Relaxed point defects in TlScZrSe5 (Cmcm)

Each is one defect in a periodic cell, named by the atoms that it adds and removes. Nearby atoms may have rearranged, and its site needn't be the most stable one. Unless it was free, the lattice is the bulk crystal's, which may come from another functional.

One Se vacancy (Sc6Se29Tl6Zr6, charge +2), relaxed in r2SCAN+rVV10:
47
Lattice="0 0 10.2659 -11.4197 0 0 -5.7098 -10.3234 0" pbc="T T T"
Sc -7.622 -0.009 0.031
Sc -3.783 -0.014 0.028
Se -11.417 -8.484 0.231
Se -15.213 -8.472 0.267
Se -7.63 -8.473 0.264
Se -7.691 -4.382 1.382
Se -3.714 -4.401 1.403
Se -11.413 -4.268 1.413
Zr -5.696 -2.709 2.214
Tl -5.715 -7.107 2.414
Tl -13.292 -7.156 2.471
Tl -9.567 -7.142 2.491
Zr -1.884 -2.652 2.573
Zr -9.504 -2.646 2.566
Se -11.397 -0.673 2.575
Se -7.484 -0.734 2.621
Se -3.887 -0.742 2.616
Se -7.526 -4.181 3.743
Se -11.395 -4.26 3.781
Se -3.865 -4.168 3.761
Se -15.325 -8.346 4.846
Se -7.509 -8.345 4.848
Se -11.417 -8.586 4.897
Sc -13.542 -10.099 5.107
Sc -9.281 -10.097 5.108
Sc -11.41 -0.034 5.132
Se -9.431 -1.844 5.392
Se -1.96 -1.842 5.389
Se -13.31 -6.106 6.511
Se -9.531 -6.113 6.505
Se -5.705 -6.046 6.578
Se -13.341 -9.707 7.691
Se -9.517 -9.708 7.689
Se -5.72 -9.655 7.702
Zr -15.229 -7.682 7.747
Zr -11.419 -7.722 7.715
Zr -7.606 -7.677 7.743
Tl -11.397 -3.136 7.692
Tl -7.696 -3.231 7.87
Tl -3.685 -3.247 7.875
Se -13.315 -6.042 8.876
Se -9.519 -6.038 8.871
Se -5.703 -6.045 8.941
Se -5.695 -1.908 9.91
Se -9.496 -1.888 10.031
Se -1.891 -1.893 10.037
Sc -11.415 -0.004 10.264

One Se vacancy (Sc6Se29Tl6Zr6), loosely relaxed in r2SCAN+rVV10:
47
Lattice="0 0 10.2659 -11.4197 0 0 -5.7098 -10.3234 0" pbc="T T T"
Sc -13.345 -10.302 0.029
Sc -5.714 -10.249 0.049
Sc -9.515 -10.304 0.06
Se -11.431 -8.433 0.221
Se -7.655 -8.424 0.249
Se -15.231 -8.417 0.274
Se -7.71 -4.299 0.998
Se -3.703 -4.403 1.367
Se -11.411 -4.277 1.378
Zr -5.796 -2.843 2.315
Tl -9.475 -6.95 2.397
Tl -13.327 -7.172 2.502
Tl -5.944 -6.649 2.536
Zr -9.339 -2.792 2.573
Zr -1.862 -2.642 2.557
Se -11.328 -0.763 2.576
Se -3.904 -0.803 2.617
Se -7.503 -0.723 2.598
Se -11.34 -4.332 3.74
Se -3.758 -4.24 3.731
Se -7.242 -3.839 4.181
Se -15.327 -8.412 4.824
Se -7.546 -8.385 4.824
Se -11.459 -8.668 4.883
Sc -13.583 -10.223 5.104
Sc -9.314 -10.145 5.083
Sc -11.436 -0.053 5.1
Se -9.533 -1.873 5.44
Se -1.975 -1.876 5.392
Se -9.567 -6.174 6.419
Se -13.336 -6.133 6.445
Se -5.718 -6.096 6.529
Se -13.356 -9.732 7.684
Se -9.522 -9.733 7.68
Se -5.745 -9.676 7.702
Zr -11.441 -7.757 7.65
Zr -15.237 -7.718 7.7
Zr -7.624 -7.692 7.702
Tl -11.345 -3.116 7.728
Tl -3.727 -3.196 7.933
Tl -7.655 -3.364 8.172
Se -13.316 -6.058 8.809
Se -9.564 -6.07 8.782
Se -5.675 -6.099 8.895
Se -5.687 -1.834 9.937
Se -9.547 -1.795 10.036
Se -1.891 -1.845 10.041

One Se vacancy (Sc6Se29Tl6Zr6, charge +1, atomic moments summing to 0.6 μB), loosely relaxed in r2SCAN+rVV10:
47
Lattice="0 0 10.2659 -11.4197 0 0 -5.7098 -10.3234 0" pbc="T T T"
Sc -13.336 -10.31 0.037
Sc -5.714 -10.286 0.029
Sc -9.509 -10.318 0.053
Se -11.424 -8.449 0.233
Se -15.227 -8.438 0.272
Se -7.644 -8.443 0.257
Se -7.716 -4.316 1.146
Se -3.713 -4.388 1.38
Se -11.422 -4.265 1.393
Zr -5.775 -2.791 2.254
Tl -5.79 -6.93 2.443
Tl -13.302 -7.156 2.488
Tl -9.505 -7.023 2.469
Zr -9.423 -2.723 2.564
Zr -1.889 -2.647 2.57
Se -3.913 -0.779 2.624
Se -11.371 -0.722 2.579
Se -7.492 -0.723 2.616
Se -3.847 -4.217 3.74
Se -11.386 -4.294 3.756
Se -7.418 -4.047 3.926
Se -15.332 -8.375 4.833
Se -7.519 -8.369 4.834
Se -11.432 -8.62 4.892
Sc -13.561 -10.142 5.109
Sc -9.294 -10.121 5.095
Sc -11.415 -0.056 5.118
Se -9.461 -1.862 5.411
Se -1.965 -1.861 5.394
Se -13.321 -6.125 6.477
Se -9.549 -6.135 6.459
Se -5.714 -6.071 6.546
Se -13.351 -9.705 7.692
Se -9.516 -9.724 7.686
Se -5.734 -9.666 7.705
Zr -15.24 -7.692 7.724
Zr -11.422 -7.735 7.685
Zr -7.618 -7.684 7.716
Tl -11.359 -3.125 7.706
Tl -3.699 -3.209 7.907
Tl -7.672 -3.317 8.052
Se -9.537 -6.051 8.824
Se -13.316 -6.044 8.84
Se -5.698 -6.061 8.91
Se -5.697 -1.866 9.927
Se -1.895 -1.864 10.039
Se -9.524 -1.834 10.036

One Se vacancy (Sc6Se29Tl6Zr6), loosely relaxed in HSE06:
47
Lattice="0 0 10.2659 -11.4197 0 0 -5.7098 -10.3234 0" pbc="T T T"
Sc -13.33 -10.322 0.026
Sc -11.42 -0.015 0.012
Sc -3.796 -0.004 0.018
Se -15.264 -8.424 0.202
Se -7.591 -8.426 0.203
Se -11.424 -8.46 0.261
Se -11.419 -4.251 1.427
Se -7.602 -4.229 1.419
Se -3.824 -4.23 1.416
Tl -13.347 -7.198 2.591
Tl -9.528 -7.199 2.581
Tl -5.729 -7.137 2.57
Zr -9.502 -2.628 2.584
Zr -5.702 -2.619 2.589
Zr -1.903 -2.63 2.58
Se -11.404 -0.661 2.586
Se -7.599 -0.65 2.588
Se -3.783 -0.65 2.583
Se -11.41 -4.209 3.775
Se -7.599 -4.233 3.77
Se -3.797 -4.232 3.766
Se -11.427 -8.44 4.914
Se -15.259 -8.405 4.972
Se -7.595 -8.406 4.964
Sc -13.329 -10.305 5.148
Sc -9.499 -10.31 5.144
Sc -5.706 -10.307 5.156
Se -9.505 -1.852 5.375
Se -1.897 -1.853 5.378
Se -5.7 -1.847 5.377
Se -13.347 -6.105 6.558
Se -9.508 -6.115 6.557
Se -13.291 -9.717 7.72
Se -9.587 -9.707 7.716
Se -5.729 -9.715 7.72
Zr -15.188 -7.758 7.734
Zr -7.661 -7.758 7.735
Zr -11.429 -7.701 7.73
Se -5.713 -6.024 7.701
Tl -7.552 -3.176 7.707
Tl -3.801 -3.195 7.693
Tl -11.391 -3.087 7.709
Se -13.337 -6.1 8.902
Se -9.512 -6.098 8.899
Se -9.503 -1.872 10.064
Se -5.704 -1.866 10.06
Se -1.898 -1.875 10.058

Sc in place of one Zr atom (Sc13Se60Tl12Zr11, charge -1), relaxed in r2SCAN+rVV10:
96
Lattice="-9.5164 -10.3234 0 -1.9033 10.3234 10.2659 -1.9033 10.3234 -10.2659" pbc="T T T"
Sc -1.909 10.314 -10.265
Se -9.519 1.863 -10.007
Se -5.694 6.027 -8.879
Tl -7.638 3.187 -7.7
Zr -3.812 7.67 -7.701
Se -1.903 9.644 -7.696
Se -9.475 6.011 -6.515
Se -5.686 6.041 -6.514
Se -1.895 6.048 -6.514
Se -9.519 1.866 -5.386
Se -5.708 1.867 -5.389
Se -3.815 12.188 -5.385
Sc -7.613 -0.004 -5.13
Sc -5.724 10.313 -5.133
Sc -1.908 10.319 -5.128
Se -9.517 -1.881 -4.874
Se -7.611 8.426 -4.864
Se -3.81 8.442 -4.869
Se -11.427 4.264 -3.748
Se -7.624 4.266 -3.747
Se -3.818 4.255 -3.747
Se -11.423 0.668 -2.561
Se -7.614 0.664 -2.563
Se -3.808 0.661 -2.562
Zr -9.519 2.637 -2.562
Zr -5.715 2.637 -2.56
Zr -1.905 2.638 -2.555
Tl -9.528 7.168 -2.587
Tl -5.714 7.163 -2.564
Se -9.517 10.99 -2.562
Se -5.711 10.985 -2.562
Zr -7.617 12.961 -2.555
Zr -3.808 12.962 -2.562
Tl -3.796 17.492 -2.584
Tl -7.624 -3.157 -2.548
Tl -1.893 7.166 -2.546
Se -9.517 -6.045 -1.378
Se -11.419 4.27 -1.382
Se -7.611 4.269 -1.381
Se -3.803 4.276 -1.381
Se -5.713 14.593 -1.378
Se -9.516 -1.884 -0.331
Se -5.707 -1.895 -0.265
Se -11.422 8.441 -0.256
Se -7.615 8.441 -0.258
Se -3.81 8.427 -0.263
Sc -11.406 -0.044 0.012
Sc -7.625 -0.041 0.013
Sc -3.819 -0.013 0.008
Sc -9.516 10.316 0.001
Sc -5.7 10.307 0.007
Se -9.517 1.856 0.254
Se -5.715 1.861 0.25
Se -1.908 1.864 0.259
Se -7.61 12.187 0.263
Se -3.801 12.182 0.253
Se -7.58 -4.323 1.384
Se -9.522 6.035 1.386
Se -5.735 6.028 1.387
Se -1.948 5.996 1.385
Se -3.807 16.358 1.386
Tl -9.523 -7.148 2.57
Sc -9.516 -2.686 2.558
Zr -5.725 -2.672 2.565
Se -7.611 -0.704 2.571
Se -3.803 -0.682 2.57
Tl -11.421 3.11 2.569
Tl -7.601 3.112 2.569
Tl -3.796 3.177 2.567
Zr -3.793 7.649 2.566
Zr -11.419 7.67 2.564
Zr -7.608 7.67 2.565
Se -9.52 9.644 2.568
Se -5.715 9.643 2.569
Se -1.91 9.617 2.568
Tl -5.711 13.458 2.566
Se -9.514 6.048 3.751
Se -5.723 6.04 3.752
Se -1.93 6.015 3.751
Se -9.518 1.858 4.887
Se -5.717 1.865 4.891
Se -3.805 12.188 4.886
Sc -11.41 -0.038 5.127
Sc -7.625 -0.038 5.128
Sc -5.702 10.312 5.134
Se -7.613 8.443 5.395
Se -3.811 8.429 5.403
Se -9.517 -1.876 5.474
Se -11.427 4.257 6.522
Se -7.617 4.258 6.523
Se -3.811 4.265 6.521
Se -11.421 0.667 7.701
Zr -9.518 2.639 7.712
Tl -5.71 7.16 7.702
Se -7.616 4.28 8.889
Se -3.81 8.439 10.008

Sc in place of one Zr atom (Sc7Se30Tl6Zr5, atomic moments summing to 0.7 μB), relaxed in HSE06:
48
Lattice="0 0 10.2659 -11.4197 0 0 -5.7098 -10.3234 0" pbc="T T T"
Sc -11.416 -0.003 0
Sc -7.598 -0.013 0.005
Sc -3.817 -0.016 0.003
Se -15.227 -8.46 0.223
Se -11.422 -8.455 0.223
Se -7.618 -8.463 0.217
Se -7.647 -4.294 1.395
Se -3.768 -4.281 1.394
Se -11.419 -4.244 1.399
Tl -13.348 -7.167 2.566
Tl -9.504 -7.177 2.562
Tl -5.721 -7.177 2.56
Zr -9.491 -2.653 2.563
Sc -5.708 -2.662 2.559
Zr -1.918 -2.646 2.566
Se -11.398 -0.686 2.559
Se -7.595 -0.692 2.559
Se -3.79 -0.683 2.561
Se -7.63 -4.274 3.747
Se -3.757 -4.276 3.747
Se -11.408 -4.226 3.747
Se -15.225 -8.468 4.889
Se -11.421 -8.465 4.889
Se -7.616 -8.47 4.893
Sc -11.415 -0.006 5.124
Sc -7.599 -0.019 5.123
Sc -3.816 -0.018 5.126
Se -9.51 -1.866 5.385
Se -1.893 -1.864 5.385
Se -5.701 -1.855 5.459
Se -13.329 -6.092 6.506
Se -9.523 -6.09 6.505
Se -5.717 -6.092 6.506
Se -13.342 -9.635 7.7
Se -9.524 -9.635 7.7
Se -5.723 -9.641 7.698
Zr -15.226 -7.681 7.695
Zr -11.419 -7.687 7.694
Zr -7.617 -7.681 7.694
Tl -11.404 -3.129 7.695
Tl -7.581 -3.108 7.703
Tl -3.816 -3.11 7.696
Se -13.321 -6.064 8.857
Se -9.518 -6.06 8.856
Se -5.711 -6.065 8.857
Se -5.704 -1.856 9.949
Se -9.51 -1.863 10.019
Se -1.897 -1.861 10.017

One Tl vacancy (Sc12Se60Tl11Zr12, charge -1), relaxed in r2SCAN+rVV10:
95
Lattice="-9.5164 -10.3234 0 -1.9033 10.3234 10.2659 -1.9033 10.3234 -10.2659" pbc="T T T"
Se -9.52 1.894 -10.025
Se -5.711 6.056 -8.884
Tl -7.819 3.161 -7.702
Zr -3.796 7.678 -7.702
Se -1.901 9.65 -7.701
Se -9.507 6.048 -6.519
Se -1.894 6.046 -6.517
Se -5.702 6.061 -6.518
Se -9.518 1.889 -5.373
Se -5.718 1.885 -5.391
Se -3.804 12.21 -5.371
Sc -11.418 0.045 -5.157
Sc -7.629 0.019 -5.132
Sc -5.692 10.342 -5.13
Se -9.523 -1.862 -4.88
Se -7.609 8.452 -4.873
Se -3.798 8.46 -4.878
Se -11.422 4.262 -3.762
Se -3.81 4.277 -3.752
Se -7.617 4.276 -3.749
Tl -7.613 -3.136 -2.567
Se -11.419 0.67 -2.569
Se -7.607 0.675 -2.564
Se -3.81 0.674 -2.565
Zr -9.517 2.649 -2.569
Zr -5.708 2.654 -2.562
Zr -1.906 2.652 -2.558
Tl -9.52 7.184 -2.561
Tl -5.708 7.188 -2.567
Tl -1.901 7.192 -2.574
Se -9.513 10.997 -2.569
Se -5.714 11.002 -2.561
Zr -7.616 12.98 -2.564
Zr -3.804 12.973 -2.568
Tl -3.804 17.514 -2.553
Se -9.512 -6.052 -1.376
Se -11.415 4.291 -1.393
Se -7.611 4.28 -1.381
Se -3.804 4.289 -1.384
Se -5.703 14.604 -1.381
Se -9.512 -1.867 -0.256
Se -5.702 -1.863 -0.257
Se -11.427 8.468 -0.255
Se -7.617 8.461 -0.255
Se -3.807 8.46 -0.257
Sc -9.518 -10.269 0.022
Sc -11.417 0.013 0
Sc -7.597 0.014 0.003
Sc -3.785 0.027 0.005
Sc -5.72 10.338 0.007
Sc -9.535 10.352 -0.001
Se -1.898 1.897 0.243
Se -9.51 1.882 0.265
Se -5.699 1.891 0.264
Se -7.621 12.215 0.261
Se -3.807 12.206 0.265
Se -7.613 -4.278 1.383
Se -1.906 6.045 1.384
Se -9.521 6.054 1.381
Se -5.708 6.051 1.383
Se -3.807 16.362 1.382
Zr -9.512 -2.658 2.563
Zr -5.719 -2.648 2.564
Se -7.616 -0.668 2.566
Se -3.803 -0.676 2.569
Tl -11.419 3.155 2.567
Tl -7.557 3.161 2.571
Tl -3.6 3.162 2.575
Zr -11.426 7.681 2.562
Zr -7.61 7.68 2.562
Zr -3.793 7.675 2.564
Se -9.517 9.655 2.565
Se -5.707 9.654 2.569
Se -1.894 9.653 2.567
Tl -5.762 13.481 2.571
Se -9.512 6.061 3.748
Se -5.701 6.057 3.748
Se -1.897 6.052 3.748
Se -9.514 1.877 4.87
Se -5.7 1.885 4.875
Se -3.808 12.202 4.872
Sc -11.419 0.006 5.135
Sc -7.602 0.007 5.131
Sc -5.718 10.332 5.134
Se -9.512 -1.873 5.391
Se -7.613 8.455 5.39
Se -3.806 8.453 5.394
Se -11.424 4.279 6.521
Se -7.62 4.278 6.511
Se -3.812 4.277 6.518
Se -11.419 0.677 7.703
Zr -9.512 2.652 7.706
Tl -5.709 7.191 7.712
Se -7.607 4.293 8.879
Se -3.798 8.466 10.014

One Tl vacancy (Sc6Se30Tl5Zr6, charge -1), relaxed in HSE06:
47
Lattice="0 0 10.2659 -11.4197 0 0 -5.7098 -10.3234 0" pbc="T T T"
Sc -9.503 -10.296 0.004
Sc -5.711 -10.274 0.02
Se -15.228 -8.445 0.215
Se -11.425 -8.444 0.241
Se -7.615 -8.441 0.224
Se -11.418 -4.263 1.388
Se -7.612 -4.264 1.39
Se -3.801 -4.263 1.39
Zr -5.702 -2.652 2.55
Zr -9.501 -2.644 2.548
Tl -13.507 -7.202 2.56
Tl -9.356 -7.192 2.572
Zr -1.898 -2.643 2.551
Se -11.404 -0.689 2.56
Se -7.59 -0.677 2.561
Se -3.796 -0.681 2.565
Se -11.405 -4.234 3.734
Se -7.603 -4.232 3.735
Se -3.794 -4.236 3.734
Se -15.23 -8.454 4.912
Se -11.425 -8.454 4.886
Se -7.621 -8.455 4.91
Sc -13.335 -10.309 5.127
Sc -9.511 -10.306 5.134
Sc -5.714 -10.284 5.105
Se -9.515 -1.865 5.36
Se -5.703 -1.869 5.362
Se -1.89 -1.863 5.362
Se -13.325 -6.125 6.508
Se -9.532 -6.114 6.517
Se -5.719 -6.117 6.512
Se -13.323 -9.665 7.697
Se -9.544 -9.668 7.703
Se -5.723 -9.667 7.696
Zr -15.227 -7.707 7.702
Zr -11.423 -7.698 7.711
Zr -7.623 -7.709 7.704
Tl -11.406 -3.098 7.701
Tl -7.597 -3.116 7.701
Tl -3.794 -3.115 7.709
Se -13.317 -6.06 8.856
Se -9.508 -6.074 8.865
Se -5.708 -6.088 8.864
Se -9.514 -1.859 10.026
Se -5.699 -1.862 10.028
Se -1.889 -1.856 10.028
Sc -13.333 -10.298 10.263

One Sc vacancy (Sc5Se30Tl6Zr6, charge -3), loosely relaxed in r2SCAN+rVV10:
47
Lattice="0 0 10.2659 -11.4197 0 0 -5.7098 -10.3234 0" pbc="T T T"
Sc -3.755 -0.015 0.041
Se -15.277 -8.556 0.198
Se -11.466 -8.513 0.269
Se -7.858 -8.126 0.278
Se -7.948 -3.875 1.097
Se -3.921 -4.322 1.381
Se -11.533 -4.216 1.424
Tl -13.44 -7.207 2.264
Tl -5.722 -7.213 2.439
Zr -5.819 -2.667 2.513
Se -11.394 -0.671 2.524
Zr -1.918 -2.544 2.553
Se -7.647 -0.637 2.56
Se -3.869 -0.649 2.583
Zr -9.571 -2.64 2.706
Tl -9.565 -6.946 2.842
Se -7.503 -4.374 3.734
Se -3.798 -4.198 3.736
Se -11.487 -4.272 3.796
Se -15.209 -8.472 4.839
Se -7.632 -8.442 4.817
Se -11.435 -8.453 4.915
Sc -7.6 -0.012 5.11
Sc -0.002 0.001 5.131
Sc -9.533 -10.311 5.152
Se -5.699 -1.871 5.345
Se -9.502 -1.879 5.446
Se -1.923 -1.851 5.423
Se -13.339 -6.133 6.525
Se -9.627 -5.951 6.523
Se -5.649 -6.044 6.463
Tl -7.568 -3.378 7.422
Zr -7.554 -7.684 7.557
Se -13.272 -9.668 7.68
Se -9.479 -9.685 7.702
Se -5.742 -9.663 7.74
Zr -15.229 -7.778 7.707
Zr -11.311 -7.657 7.748
Tl -11.411 -3.111 7.82
Tl -3.695 -3.119 7.998
Se -5.603 -6.098 8.836
Se -13.215 -6.007 8.879
Se -9.18 -6.45 9.159
Se -9.277 -2.199 9.984
Se -5.67 -1.811 9.992
Se -1.854 -1.766 10.061
Sc -13.38 -10.309 10.221

One Sc vacancy (Sc5Se30Tl6Zr6, charge -1), loosely relaxed in r2SCAN+rVV10:
47
Lattice="0 0 10.2659 -11.4197 0 0 -5.7098 -10.3234 0" pbc="T T T"
Sc -7.633 -0.005 0.05
Se -11.233 -8.504 0.276
Se -14.896 -8.075 0.314
Se -3.492 -3.915 1.097
Se -7.484 -4.305 1.406
Se -11.323 -4.231 1.419
Tl -5.784 -7.409 2.325
Se -11.423 -0.637 2.44
Zr -5.583 -2.651 2.532
Zr -9.486 -2.566 2.527
Se -3.703 -0.593 2.496
Se -7.543 -0.646 2.593
Tl -9.626 -7.149 2.735
Zr -1.859 -2.668 2.673
Tl -13.457 -6.878 2.967
Se -11.337 -4.298 3.789
Se -3.908 -4.31 3.786
Se -7.615 -4.192 3.755
Se -7.631 -8.469 4.874
Se -11.449 -8.417 4.901
Se -15.349 -8.466 4.985
Sc -11.464 -0.101 4.959
Sc -3.847 -0.02 5.075
Sc -13.354 -10.283 5.159
Se -5.74 -1.827 5.346
Se -1.917 -1.871 5.427
Se -9.516 -1.828 5.417
Se -5.724 -6.031 6.471
Se -13.248 -5.943 6.573
Se -9.549 -5.945 6.569
Tl -3.866 -3.341 7.367
Se -9.599 -9.631 7.61
Zr -7.667 -7.65 7.56
Se -13.419 -9.653 7.734
Zr -11.523 -7.66 7.737
Zr -15.245 -7.583 7.718
Tl -11.402 -3.105 7.79
Tl -7.716 -3.109 7.885
Se -5.789 -9.601 8.066
Se -5.854 -5.97 8.833
Se -9.6 -6.152 8.934
Se -13.538 -6.363 9.196
Se -7.144 -8.967 9.947
Se -2.156 -2.302 9.99
Se -5.761 -1.861 9.954
Se -9.506 -1.79 10.049
Sc -3.836 -0.146 10.126

One Sc vacancy (Sc5Se30Tl6Zr6, charge -2, atomic moments summing to 0.7 μB), loosely relaxed in r2SCAN+rVV10:
47
Lattice="0 0 10.2659 -11.4197 0 0 -5.7098 -10.3234 0" pbc="T T T"
Sc -9.49 -10.318 0.038
Se -15.26 -8.551 0.179
Se -7.853 -8.13 0.249
Se -11.469 -8.489 0.265
Se -7.937 -3.884 1.14
Se -3.89 -4.292 1.402
Se -11.531 -4.229 1.443
Tl -13.438 -7.193 2.312
Tl -5.742 -7.223 2.44
Zr -5.82 -2.664 2.544
Se -11.415 -0.665 2.504
Zr -1.932 -2.564 2.591
Se -3.867 -0.655 2.585
Se -7.656 -0.638 2.561
Zr -9.6 -2.63 2.712
Tl -9.552 -6.953 2.828
Se -7.512 -4.382 3.741
Se -11.478 -4.298 3.815
Se -3.815 -4.226 3.761
Se -15.219 -8.474 4.831
Se -7.627 -8.451 4.811
Se -11.428 -8.458 4.897
Sc -7.604 -0.01 5.112
Sc -0.003 -0.001 5.131
Sc -9.529 -10.314 5.15
Se -5.705 -1.865 5.363
Se -1.918 -1.852 5.431
Se -9.506 -1.872 5.45
Se -5.657 -6.032 6.446
Se -13.316 -6.095 6.498
Se -9.625 -5.939 6.519
Tl -7.581 -3.37 7.433
Zr -7.542 -7.693 7.548
Se -13.264 -9.671 7.677
Se -9.48 -9.686 7.701
Zr -15.195 -7.758 7.671
Zr -11.314 -7.659 7.717
Se -5.718 -9.649 7.755
Tl -11.392 -3.103 7.822
Tl -3.694 -3.128 7.95
Se -5.604 -6.102 8.817
Se -13.241 -6.028 8.858
Se -9.199 -6.439 9.12
Se -9.281 -2.194 10.012
Se -5.664 -1.834 9.996
Se -1.873 -1.775 10.083
Sc -7.643 -0.007 10.224

One Sc vacancy (Sc5Se30Tl6Zr6, charge -1), loosely relaxed in HSE06:
47
Lattice="0 0 10.2659 -11.4197 0 0 -5.7098 -10.3234 0" pbc="T T T"
Sc -7.631 -0.004 0.049
Se -11.25 -8.519 0.248
Se -14.877 -8.064 0.301
Se -3.483 -3.894 1.099
Se -7.476 -4.278 1.417
Se -11.316 -4.209 1.423
Tl -5.743 -7.419 2.364
Se -11.413 -0.66 2.427
Zr -9.473 -2.557 2.524
Zr -5.585 -2.641 2.532
Se -3.703 -0.599 2.487
Se -7.531 -0.644 2.589
Zr -1.858 -2.661 2.671
Tl -9.667 -7.171 2.754
Tl -13.458 -6.845 2.997
Se -11.329 -4.255 3.774
Se -3.9 -4.287 3.78
Se -7.616 -4.158 3.751
Se -7.626 -8.486 4.871
Se -11.459 -8.426 4.931
Sc -11.46 -0.114 4.931
Se -15.346 -8.485 5.002
Sc -3.846 -0.023 5.067
Sc -13.353 -10.293 5.156
Se -5.729 -1.825 5.323
Se -1.914 -1.872 5.411
Se -9.514 -1.833 5.406
Se -5.721 -6.062 6.463
Se -13.251 -5.96 6.587
Se -9.584 -5.969 6.58
Tl -3.872 -3.366 7.346
Se -9.595 -9.623 7.605
Zr -7.675 -7.651 7.55
Se -13.424 -9.647 7.732
Zr -11.523 -7.667 7.745
Zr -15.246 -7.593 7.712
Tl -11.396 -3.08 7.803
Tl -7.717 -3.096 7.912
Se -5.808 -9.584 8.086
Se -5.853 -5.996 8.809
Se -9.581 -6.172 8.927
Se -13.553 -6.387 9.192
Se -7.151 -8.954 9.931
Se -2.18 -2.297 10.007
Se -5.759 -1.865 9.982
Se -9.499 -1.782 10.061
Sc -3.847 -0.146 10.12

One Sc vacancy (Sc5Se30Tl6Zr6, charge -2, atomic moments summing to 0.7 μB), relaxed in HSE06:
47
Lattice="0 0 10.2659 -11.4197 0 0 -5.7098 -10.3234 0" pbc="T T T"
Sc -9.451 -10.311 0.032
Se -15.355 -8.668 0.006
Se -11.508 -8.472 0.246
Se -7.888 -8.102 0.243
Se -7.954 -3.842 1.102
Se -3.917 -4.277 1.383
Se -11.523 -4.188 1.423
Tl -5.74 -7.344 2.402
Tl -13.392 -7.29 2.524
Zr -5.812 -2.654 2.509
Zr -1.918 -2.542 2.549
Se -11.392 -0.656 2.546
Se -7.65 -0.62 2.542
Se -3.862 -0.651 2.57
Zr -9.575 -2.626 2.704
Tl -9.521 -6.956 2.815
Se -7.499 -4.351 3.693
Se -3.786 -4.184 3.719
Se -11.482 -4.266 3.775
Se -15.226 -8.499 4.868
Se -7.602 -8.467 4.851
Se -11.439 -8.447 4.909
Sc -9.519 -10.318 5.134
Sc -11.414 -0.041 5.144
Sc -7.595 -0.031 5.11
Se -5.696 -1.864 5.309
Se -9.489 -1.896 5.442
Se -1.926 -1.852 5.408
Se -5.678 -6.096 6.433
Se -13.321 -6.076 6.535
Se -9.623 -5.967 6.553
Tl -7.526 -3.329 7.439
Zr -15.209 -7.729 7.631
Zr -7.565 -7.69 7.588
Se -13.272 -9.655 7.659
Se -9.493 -9.672 7.696
Zr -11.343 -7.667 7.722
Se -5.7 -9.63 7.837
Tl -11.412 -3.054 7.859
Tl -3.674 -3.102 7.953
Se -5.615 -6.068 8.782
Se -13.261 -6.101 8.882
Se -9.245 -6.402 9.069
Se -9.263 -2.169 10.009
Se -5.637 -1.828 9.993
Se -1.875 -1.762 10.078
Sc -7.571 -0.069 10.197

One Sc vacancy (Sc5Se30Tl6Zr6, charge -3), relaxed in HSE06:
47
Lattice="0 0 10.2659 -11.4197 0 0 -5.7098 -10.3234 0" pbc="T T T"
Sc -3.769 -0.021 0.04
Se -15.273 -8.564 0.178
Se -11.451 -8.507 0.247
Se -7.884 -8.132 0.249
Se -7.962 -3.847 1.096
Se -3.938 -4.296 1.395
Se -11.53 -4.2 1.438
Tl -13.438 -7.228 2.252
Tl -5.717 -7.256 2.424
Zr -5.823 -2.657 2.516
Se -11.397 -0.67 2.531
Zr -1.918 -2.539 2.551
Se -3.868 -0.652 2.58
Se -7.646 -0.629 2.552
Zr -9.567 -2.625 2.707
Tl -9.582 -6.96 2.857
Se -7.506 -4.341 3.723
Se -3.79 -4.163 3.729
Se -11.482 -4.233 3.787
Se -7.632 -8.446 4.823
Se -15.21 -8.478 4.856
Se -11.432 -8.464 4.942
Sc -9.529 -10.317 5.149
Sc -7.605 -0.008 5.112
Sc -0.001 0 5.131
Se -5.702 -1.86 5.32
Se -9.503 -1.878 5.438
Se -1.922 -1.845 5.404
Se -13.346 -6.163 6.533
Se -5.652 -6.087 6.474
Se -9.627 -5.984 6.539
Tl -7.552 -3.363 7.406
Zr -7.562 -7.699 7.554
Se -13.267 -9.67 7.68
Se -9.487 -9.694 7.708
Se -5.737 -9.66 7.732
Zr -15.222 -7.786 7.708
Zr -11.31 -7.667 7.746
Tl -11.417 -3.067 7.836
Tl -3.696 -3.096 8.009
Se -5.604 -6.119 8.823
Se -13.197 -6.03 8.866
Se -9.171 -6.475 9.165
Se -9.25 -2.191 10.012
Se -5.683 -1.817 10.014
Se -1.86 -1.757 10.081
Sc -13.365 -10.303 10.221

Se in place of one Tl atom (Sc6Se31Tl5Zr6, charge +1), loosely relaxed in r2SCAN+rVV10:
48
Lattice="0 0 10.2659 -11.4197 0 0 -5.7098 -10.3234 0" pbc="T T T"
Se -11.422 -8.438 0.179
Se -15.218 -8.384 0.284
Se -7.625 -8.388 0.28
Se -7.618 -4.297 1.324
Se -3.785 -4.303 1.321
Se -11.41 -4.322 1.358
Tl -13.323 -7.144 2.44
Tl -9.514 -7.142 2.433
Zr -9.51 -2.654 2.508
Zr -5.699 -2.676 2.471
Zr -1.896 -2.664 2.512
Se -11.417 -0.7 2.537
Se -7.589 -0.668 2.498
Se -3.796 -0.668 2.5
Se -11.412 -4.256 3.724
Se -7.611 -4.266 3.683
Se -3.808 -4.286 3.68
Se -5.715 -7.642 3.768
Se -11.421 -8.502 4.865
Se -15.229 -8.343 5.014
Se -7.627 -8.346 5.024
Sc -7.511 -0.164 5.062
Sc -3.901 -0.162 5.063
Sc -11.428 -0.104 5.087
Se -5.702 -1.995 5.376
Se -9.498 -1.872 5.366
Se -1.908 -1.884 5.374
Se -13.327 -6.01 6.529
Se -9.505 -6.015 6.531
Se -5.71 -5.953 6.6
Se -13.415 -9.565 7.589
Se -9.455 -9.57 7.592
Se -5.718 -9.575 7.687
Zr -11.422 -7.645 7.681
Zr -15.264 -7.551 7.834
Zr -7.584 -7.555 7.839
Tl -3.758 -3.151 7.813
Tl -11.408 -3.112 7.775
Tl -7.648 -3.148 7.82
Se -13.286 -5.962 8.893
Se -9.57 -5.961 8.895
Se -5.717 -5.892 8.977
Se -9.531 -1.819 9.997
Se -5.701 -1.833 9.954
Se -1.873 -1.823 9.996
Sc -13.348 -10.273 10.181
Sc -9.49 -10.278 10.182
Sc -5.71 -10.216 10.263
